Relaxed structures: amorphous Ge40Te35S25

A learned potential made each cell by melting and quenching, and DFT then relaxed it at 0 K.

A cell of the glass, with its volume free (40 Ge, 25 S and 35 Te atoms), relaxed in r2SCAN+rVV10:
100
Lattice="14.3685 0 0 0 14.3685 0 0 0 14.3685" pbc="T T T"
Te 8.186 2.632 0.111
Te 2.26 6.035 0.113
Ge 9.228 0.239 0.183
Te 3.264 12.912 0.373
Te 10.936 10.669 0.515
Ge 10.484 6.387 0.578
Ge 11.027 3.815 0.919
S 13.431 4.342 1.536
Te 3.677 9.385 1.516
Ge 13.956 1.083 2.059
Ge 11.851 12.445 2.243
S 14.057 13 2.182
Te 14.171 8.643 2.343
Te 6.928 5.881 2.419
Ge 8.466 11.917 2.392
Te 10.343 0.214 2.538
Te 2.196 0.946 2.665
S 7.447 9.639 2.772
Ge 0.573 5.929 3.04
Te 10.364 7.561 2.993
S 10.312 3.623 3.142
Ge 5.385 10.45 3.059
Te 5.954 13.083 3.167
Te 5.19 3.955 3.584
Ge 9.113 5.385 3.74
Ge 2.009 9.396 3.716
Te 2.048 3.303 4.104
S 11.865 11.637 4.309
Te 7.091 2.11 4.455
Te 2.819 6.961 4.646
Ge 13.901 12.806 4.627
Ge 12.699 8.447 4.66
Te 13.142 1.277 4.897
Te 13.217 5.752 5.155
Ge 7.619 9.062 5.237
S 3.041 12.943 5.424
Te 4.921 9.855 5.625
Ge 5.208 12.522 5.637
S 9.832 0.882 5.976
Ge 1.197 1.657 5.988
S 8.925 5.331 6.002
S 8.371 11.166 6.051
Ge 7.358 3.768 6.452
Te 0.214 9.612 6.505
Te 4.972 4.803 6.724
Ge 0.926 6.768 6.661
Ge 2.501 14.144 7.317
Ge 11.741 0.965 7.403
Ge 6.102 13.906 7.461
Ge 8.371 0.629 7.607
Te 10.702 8.015 7.648
S 11.63 3.327 7.739
S 4.454 0.979 7.805
Te 1.333 3.606 7.797
S 6.709 7.715 8.099
Ge 12.589 9.728 8.235
S 12.079 11.944 8.154
Ge 8.168 10.982 8.256
S 7.788 2.697 8.392
Te 2.959 7.582 8.944
Te 2.703 11.449 8.902
Ge 13.41 3.711 8.975
Ge 5.214 6.214 9.009
Ge 10.084 12.141 9.168
S 9.638 14.36 9.406
Te 6.351 12.388 9.516
Ge 7.811 8.935 9.603
Te 13.717 6.11 9.854
S 8.583 5.497 10.001
Ge 9.779 7.469 10.163
Ge 9.891 3.37 10.396
Ge 3.801 9.563 10.43
Te 13.664 9.335 10.576
S 14.207 13.372 10.73
S 13.285 2.38 10.792
Ge 1.997 12.837 10.926
S 3.209 0.32 11.125
S 2.247 3.763 11.182
S 9.78 11.159 11.198
Ge 11.66 6.395 11.452
Te 6.221 9.563 11.566
Te 7.628 2.35 11.785
Te 5.31 6.249 11.846
Ge 13.388 11.59 11.788
Ge 0.377 3.202 12.273
S 10.848 4.495 12.313
Ge 8.054 5.331 12.386
S 2.789 9.397 12.457
Ge 11.189 12.089 12.664
Ge 3.602 4.447 12.836
Te 11.196 0.275 12.852
Ge 2.122 11.464 12.94
Ge 2.788 0.703 13.302
Te 8.878 7.877 13.451
S 0.628 1.378 13.597
Te 12.748 7.311 13.695
S 0.058 11.167 13.718
Ge 14.27 5.067 13.969
Te 4.522 2.39 14.161
Te 7.504 12.718 14.273

A cell of the glass, with its volume free (40 Ge, 25 S and 35 Te atoms), relaxed in r2SCAN+rVV10:
100
Lattice="14.2424 0 0 0 14.2424 0 0 0 14.2424" pbc="T T T"
Te 0.488 2.003 0.23
Ge 7.651 12.032 0.302
Ge 7.677 1.316 0.387
Ge 9.85 6.937 0.547
Te 6.15 9.902 0.509
Te 12.327 10.099 0.734
S 2.272 9.27 0.809
S 6.236 13.724 0.764
Te 5.049 6.363 0.918
Te 12.193 6.087 1.214
Ge 3.833 12.98 1.351
Te 1.128 4.75 1.655
Te 0.684 12.477 1.937
Te 10.649 1.668 2.024
Ge 13.817 8.17 1.991
S 8.826 7.975 2.168
Te 9.358 11.967 2.266
Ge 1.158 0.757 2.515
Ge 9.203 3.952 2.569
Te 3.677 1.053 2.795
Te 6.764 2.655 2.776
Ge 4.064 6.569 3.331
Te 5.127 11.179 3.254
Ge 7.301 12.539 3.749
Te 12.311 3.415 3.818
Te 12.35 9.405 3.944
Ge 10.213 7.433 4.035
Te 2.683 8.642 4.254
Ge 13.837 1.198 4.419
Ge 7.265 0.676 4.524
Te 3.166 4.372 4.517
Te 6.371 6.672 4.63
S 8.807 8.977 5.054
Te 12.542 13.281 5.147
S 13.473 5.309 5.245
Ge 0.661 11.863 5.63
S 9.053 4.616 5.658
S 7.847 11.811 5.842
S 2.459 13.416 5.771
Ge 10.61 3 5.926
Ge 4.909 8.934 5.905
Te 9.525 0.665 5.964
S 5.636 0.505 6.132
Ge 4.87 5.335 6.307
Ge 1.532 6.69 6.308
Ge 12.544 8.934 6.494
Te 0.989 1.88 6.58
Ge 13.782 4.014 6.998
Ge 6.298 12.819 7.08
S 11.104 7.384 7.161
Ge 9.376 9.026 7.251
Te 11.514 11.189 7.326
S 0.348 8.582 7.388
S 5.965 3.801 7.537
Ge 7.963 4.803 7.623
S 11.776 3.293 7.816
Te 3.835 7.176 7.877
S 7.725 7.03 8.009
Te 4.47 11.165 7.979
Ge 2.674 13.118 7.991
Ge 13.218 0.427 8.225
S 0.793 5.114 8.438
Te 0.24 12.141 8.395
S 7.632 13.232 8.89
Ge 13.593 7.001 9.102
Te 3.819 1.021 9.169
S 8.972 4.281 9.543
S 10.916 13.819 9.935
Ge 8.493 6.447 10.089
S 7.269 9.732 10.257
Te 11.819 9.673 10.488
S 1.032 7.564 10.602
Ge 7.14 11.93 10.634
Ge 9.013 0.849 10.748
Te 0.079 1.324 10.659
Ge 10.469 7.556 11.205
Ge 4.687 0.302 11.544
Te 12.07 5.509 11.509
Ge 12.075 0.549 11.596
S 5.188 12.329 11.628
Te 6.427 6.311 11.654
Te 3.756 8.935 11.695
Te 2.562 4.126 11.826
Te 0.78 11.474 12.044
S 10.531 2.136 12.083
Ge 6.38 8.893 12.203
Te 9.048 12.552 12.343
Te 6.295 2.216 12.351
Ge 14.02 7.084 12.409
Ge 13.296 9.502 12.676
S 3.032 0.21 13.02
S 9.487 8.338 13.068
Ge 1.496 5.702 13.515
S 12.07 13.527 13.468
Ge 3.192 10.879 13.603
Ge 0.103 13.498 13.742
Ge 3.243 2.426 13.941
Ge 3.067 7.552 13.883
Ge 11.393 3.392 14.104
Te 8.837 4.519 14.117

A cell of the glass, with its volume free (40 Ge, 25 S and 35 Te atoms), relaxed in r2SCAN+rVV10:
100
Lattice="14.4057 0 0 0 14.4057 0 0 0 14.4057" pbc="T T T"
Te 4.335 1.59 0.064
Te 10.353 7.712 0.254
Ge 7.764 11.502 0.79
Ge 1.453 12.466 0.792
Ge 9.206 3.348 0.929
Te 13.217 12.888 1.026
Te 9.772 13.143 1.146
Te 0.575 2.516 1.256
S 4.098 5.8 1.466
Te 5.552 12.71 1.502
Te 11.395 4.44 1.75
Ge 3.363 9.256 2.184
Ge 5.537 4.082 2.254
Te 7.84 1.678 2.446
Te 7.62 9.489 2.588
Te 0.981 10.283 2.568
Te 2.433 14.019 2.75
Ge 3.175 6.97 3.079
Ge 5.249 10.63 3.058
S 7.025 5.344 3.507
Te 11.459 10.576 3.508
Te 0.829 5.963 3.591
S 4.185 2.86 3.668
Ge 8.988 11.6 4.028
Ge 1.607 12.152 4.371
Ge 12.396 13.409 4.808
Ge 8.489 2.259 4.928
S 4.379 7.505 4.91
S 9.483 0.251 5.219
S 9.894 3.922 5.246
Ge 5.625 5.603 5.194
Te 13.294 1.822 5.315
Ge 5.095 11.089 5.456
Te 10.589 7.114 5.666
Ge 11.91 9.329 5.701
S 6.221 13.045 5.746
Ge 4.244 3.616 5.801
S 14.341 12.486 5.776
S 2.925 11.33 5.992
Te 0.05 9.223 6.213
Te 0.477 6.506 6.268
S 8.67 10.602 6.355
Te 2.755 0.818 6.64
Ge 11.788 3.683 6.706
Te 6.604 2.354 6.787
S 11.629 12.816 7.032
Te 6.98 6.499 7.283
Ge 5.749 9.393 7.274
Ge 10.11 14.403 7.347
Ge 0.366 1.537 7.441
Ge 7.397 12.191 7.437
Ge 10.607 10.15 7.656
Ge 8.257 4.151 8.136
Te 10.349 7.531 8.389
S 0.048 3.467 8.549
Te 3.301 8.549 8.454
Te 10.669 2.096 8.741
S 3.268 4.584 8.692
Ge 4.723 6.307 8.708
S 8.477 13.634 8.696
Te 3.558 13.667 8.736
S 6.319 10.943 8.894
S 14.113 0.168 9.043
S 1.067 11.188 9.674
Te 13.868 7.298 9.784
Ge 11.407 10.88 9.969
Ge 13.362 2.09 10.107
Ge 13.689 9.885 10.23
Te 4.437 1.417 10.296
S 7.095 3.925 10.253
Ge 5.936 5.77 10.743
Ge 2.613 4.866 10.882
Te 3.483 8.665 11.214
S 10.56 9.189 11.212
Te 11.425 13.114 11.333
Ge 1.44 6.978 11.436
Te 7.396 7.717 11.507
Te 10.63 4.571 11.656
S 1.525 3.161 11.901
Ge 1.199 11.515 11.885
Te 4.845 12.365 12.138
Ge 13.7 4.52 12.159
Te 8.206 0.793 12.296
S 4.406 5.121 12.264
Ge 3.556 0.209 12.422
Ge 6.199 2.598 12.452
S 13.877 10.191 12.486
Te 0.984 14.089 12.601
Ge 8.968 6.193 12.953
S 8.029 10.763 13.115
Ge 9.937 2.444 13.158
Ge 10.14 9.912 13.295
S 11.849 1.415 13.62
Ge 2.995 11.208 13.564
Ge 11.42 12.018 13.74
Te 0.522 6.428 13.804
Ge 2.37 3.91 14.157
Ge 12.976 3.303 14.271
S 3.597 9.184 14.329
Te 7.18 4.757 14.352

A cell of the glass, with its volume free (40 Ge, 25 S and 35 Te atoms), relaxed in r2SCAN+rVV10:
100
Lattice="14.2976 0 0 0 14.2976 0 0 0 14.2976" pbc="T T T"
Te 7.634 9.173 0.752
Ge 6.213 3.502 0.856
Ge 10.071 9.94 0.867
S 4.061 2.988 1.01
Ge 13.211 7.178 1.011
Te 0.817 10.427 1.02
Te 10.046 12.519 1.216
Te 3.103 6.493 1.515
Ge 9.515 4.148 1.646
Te 7.63 1.437 1.818
Te 7.175 5.612 2.041
Ge 5.153 0.275 2.296
Ge 13.945 2.89 2.271
Ge 2.607 8.875 2.365
Te 11.316 8.426 2.673
S 12.078 1.65 2.766
S 4.766 9.366 2.884
Te 13.749 5.368 3.096
Ge 3.385 3.401 3.187
Te 1.553 1.479 3.327
S 2.793 12.4 3.404
Te 6.674 12.625 3.641
S 10.172 4.651 3.759
Ge 2.394 5.648 3.957
S 13.492 12.055 3.979
Ge 4.576 11.219 4.072
Te 5.55 2.756 4.507
Ge 11.269 2.843 4.475
Te 1.28 8.837 4.737
Ge 12.474 9.939 4.673
Ge 1.235 11.471 4.753
Te 10.112 11.335 5.09
S 9.819 1.351 5.448
Te 4.797 6.207 5.614
Ge 12.023 13.176 5.906
S 12.773 3.511 5.969
Ge 6.654 14.278 6
S 4.437 10.595 6.232
S 4.32 0.077 6.351
Te 7.83 8.079 6.391
Te 1.979 3.394 6.508
Te 11.68 7.676 6.544
S 8.624 4.502 6.582
S 1.357 12.488 6.729
Ge 4.725 3.86 6.916
Ge 9.856 9.587 7.032
Te 0.905 5.896 7.065
Ge 3.579 12.469 7.132
Ge 12.831 1.564 7.306
Ge 9.328 2.522 7.309
Ge 9.549 6.36 7.505
Ge 3.264 7.366 7.526
S 7.253 12.569 7.616
Te 12.654 11.916 8.218
S 7.461 1.872 8.339
S 11.073 2.356 8.746
Te 1.298 9.308 8.903
Te 5.608 8.905 8.997
Ge 11.403 4.776 9.129
Te 2.622 2.121 9.183
Ge 7.648 14.063 9.175
Ge 10.769 10.445 9.291
Ge 0.019 2.235 9.362
S 3.737 12.372 9.36
S 6.648 5.322 9.456
S 3.395 5.847 9.465
Ge 8.667 6.227 9.846
Ge 1.153 6.686 9.914
Ge 3.525 10.202 9.874
Te 12.059 8.12 10.004
S 9.676 14.011 10.039
Ge 5.25 6.746 10.472
S 6.034 0.085 10.72
Te 13.614 4.465 10.669
S 9.854 4.64 10.834
S 13.719 0.709 10.975
Ge 9.932 12.092 11.216
Te 8.378 8.37 11.334
Te 0.037 11.359 11.39
Te 3.113 1.68 12.028
S 7.869 11.572 12.014
Ge 10.81 7.963 12.301
Te 3.843 10.084 12.432
Te 0.82 7.099 12.594
Ge 2.712 13.206 12.555
Ge 7.008 13.573 12.576
Ge 0.621 1.442 12.725
Te 6.912 3.341 12.673
Ge 1.3 9.619 12.864
Te 5.054 6.514 13.053
Ge 11.26 13.141 13.233
Te 10.809 1.435 13.275
S 11.403 9.873 13.343
Ge 8.248 1.222 13.524
Ge 7.743 6.709 13.797
Ge 13.582 12.267 13.755
Te 14.03 3.504 14.027
Te 11.137 5.91 13.965
S 0.887 14.017 14.171
Te 5.071 12.984 14.266

A cell of the glass, with its volume free (40 Ge, 25 S and 35 Te atoms), relaxed in r2SCAN+rVV10:
100
Lattice="14.47 0 0 0 14.47 0 0 0 14.47" pbc="T T T"
Te 6.696 6.012 0.126
Te 8.948 4.444 0.17
Ge 13.43 3.985 0.329
Te 0.448 12.976 0.307
Te 0.773 5.947 0.445
S 0.359 2.235 0.511
Te 6.076 11.755 0.76
Ge 4.975 1.829 1.114
Ge 1.943 3.705 1.123
Ge 7.463 13.943 1.349
S 14.181 9.389 1.488
S 3.384 0.276 1.587
Ge 1.903 9.586 1.587
Ge 9.936 13.734 1.61
Ge 13.451 7.251 2.243
S 12.241 4.159 2.254
Ge 10.258 5.295 2.302
Te 10.673 7.854 2.612
Te 9.657 11.35 2.605
S 2.391 11.532 2.603
Te 3.137 7.635 2.824
Ge 4.592 11.419 2.909
S 10.837 0.716 3.055
Te 5.952 2.645 3.326
Te 7.298 8.479 3.336
Ge 2.489 1.017 3.522
Ge 6.427 5.886 3.538
Ge 6.841 0.254 3.616
Te 0.093 0.016 3.677
Te 2.209 3.614 3.697
Ge 4.922 9.216 3.954
Te 8.807 4.811 4.486
Ge 5.11 13.222 4.484
Te 14.425 7.088 4.774
Ge 10.785 11.838 4.905
Ge 10.466 14.266 5.07
Ge 9.549 7.529 5.181
S 3.58 0.181 5.319
Te 13.217 11.172 5.279
Te 8.179 0.803 5.778
Te 4.848 5.477 5.867
Te 11.992 3.316 6.065
S 2.024 11.32 6.216
Ge 0.19 0.279 6.255
Te 12.16 7.073 6.366
Ge 5.052 9.599 6.393
Ge 12.237 0.743 6.541
Te 6.209 11.97 6.483
Te 9.602 10.295 6.596
Te 1.591 2.351 6.915
Ge 14.236 4.335 7.345
Ge 12.232 9.704 7.382
S 6.612 8.514 7.607
Ge 2.946 9.808 7.606
Ge 1.346 12.971 7.586
S 1.7 7.975 7.872
Ge 5.885 6.402 7.995
Ge 9.449 13.512 8.142
Te 8.252 5.256 8.43
S 3.297 13.652 8.519
S 11.356 0.562 8.647
Ge 11.097 2.993 8.752
S 14.455 11.879 8.989
S 13.458 2.97 9.24
Te 7.428 0.407 9.539
Ge 2.561 4.051 9.538
Ge 8.227 10.727 9.691
S 10.148 12.087 9.874
S 13.597 6.378 10.037
Ge 2.354 7.886 10.066
Te 10.102 8.657 10.062
Te 3.503 10.282 10.083
S 4.086 2.352 10.161
Ge 2.931 0.479 10.325
Te 4.464 6.134 10.278
Ge 5.815 12.567 10.312
S 0.778 0.588 10.807
Ge 13.833 4.395 10.955
Ge 0.319 12.856 10.965
Te 8.49 4.803 11.136
S 13.901 9.54 11.258
S 1.438 4.032 11.639
S 12.641 13.06 11.555
Te 9.047 0.887 11.694
Ge 0.389 7.423 11.754
S 7.385 11.655 11.842
Ge 9.401 7.086 12.054
Ge 11.901 9.118 12.058
Ge 9.539 12.745 12.126
Te 4.032 13.672 12.384
Te 12.07 3.474 12.646
Ge 1.885 12.032 12.787
S 11.49 7.089 12.977
Te 2.932 9.753 13.61
Te 7.796 8.387 13.654
Ge 12.591 12.655 13.736
Te 3.999 3.586 14.009
Te 11.233 10.433 14.156
S 6.654 0.987 14.362
S 11.241 14.378 14.364

A cell of the glass, with its volume free (40 Ge, 25 S and 35 Te atoms), relaxed in r2SCAN+rVV10:
100
Lattice="14.3509 0 0 0 14.3509 0 0 0 14.3509" pbc="T T T"
Te 8.637 0.31 0.237
Ge 9.813 4.955 0.224
Te 10.984 7.337 0.303
Ge 3.59 1.689 0.421
Te 0.775 5.585 0.43
S 6.492 6.925 0.356
Te 4.086 13.477 0.614
S 6.863 10.63 0.677
S 12.484 14.021 0.803
Ge 10.974 1.252 1.202
Te 0.248 8.222 1.157
Ge 7.214 2.26 1.333
S 3.528 10.301 1.782
Te 0.017 11.349 2.081
Te 8.547 4.249 2.388
Ge 5.69 7.402 2.385
Ge 5.66 9.87 2.383
S 3.576 6.665 2.525
Ge 2.39 8.543 2.605
Te 2.803 2.568 2.687
Ge 12.463 13.017 2.83
Ge 1.363 0.288 2.972
S 6.335 1.096 3.049
Ge 14.206 3.738 3.035
Te 10.209 11.693 3.144
Te 8.94 8.071 3.292
S 10.791 1.638 3.37
S 12.114 4.859 4.133
S 6.431 11.162 4.095
Ge 6.997 6.494 4.301
S 0.01 1.619 4.373
Te 12.205 8.508 4.547
Ge 0.971 11.099 4.503
Ge 12.344 0.457 4.639
Te 1.223 5.417 4.741
S 1.924 9.073 4.758
Ge 5.993 2.316 4.942
Ge 7.605 9.462 4.981
Te 2.778 13.032 5.017
Te 4.575 4.451 5.229
Ge 13.271 6.298 5.494
Ge 10.846 3.62 5.714
Ge 10.756 11.95 5.698
S 8.036 2.792 5.797
S 6.102 8.051 5.764
Te 13.177 10.521 6.132
Ge 7.787 5.002 6.192
Ge 10.023 0.047 6.326
S 9.91 5.644 6.456
Te 4.908 0.648 6.58
S 7.893 13.458 6.643
Ge 3.009 2.645 6.706
S 13.983 13.501 6.768
Te 9.295 9.997 6.988
Te 13.575 2.93 7.227
Ge 1.85 13.759 7.502
Te 3.368 7.368 7.626
Te 5.282 10.968 7.936
Te 13.024 6.79 8.146
Ge 12.995 0.545 8.198
Ge 7.749 11.863 8.16
S 7.14 5.565 8.267
Ge 1.617 5.474 8.436
S 10.833 0.185 8.515
Te 1.567 11.169 8.736
Ge 4.981 5.783 8.835
Te 3.652 3.555 9.244
Ge 12.715 4.371 9.204
Te 10.265 3.773 9.74
S 14.326 0.321 10.022
S 12.265 11.496 9.954
Ge 3.863 11.343 10.104
Te 7.811 0.836 10.282
Ge 14.232 12.45 10.399
Ge 8.482 12.67 10.413
Te 9.548 8.125 10.587
Te 3.891 13.934 10.693
Ge 1.352 6.155 10.89
Ge 6.076 9.047 11.136
Te 14.277 3.877 11.223
Te 5.56 6.353 11.288
Te 13.75 7.879 11.409
Ge 10.779 12.502 11.4
Ge 10.394 5.752 11.509
S 3.909 9.873 11.72
S 11.453 0.188 11.918
S 7.043 11.949 11.942
Ge 9.738 1.784 12.144
Ge 6.28 14.151 12.397
S 8.562 4.962 12.753
Ge 12.751 5.857 12.863
Te 0.57 11.996 12.852
Ge 2.488 13.743 12.927
Te 2.958 5.949 12.997
Ge 9.395 8.889 13.075
S 1.915 1.549 13.25
Ge 6.918 8.876 13.598
Te 10.712 11.124 13.634
Te 5.532 3.177 13.88
Te 11.87 3.319 14.195
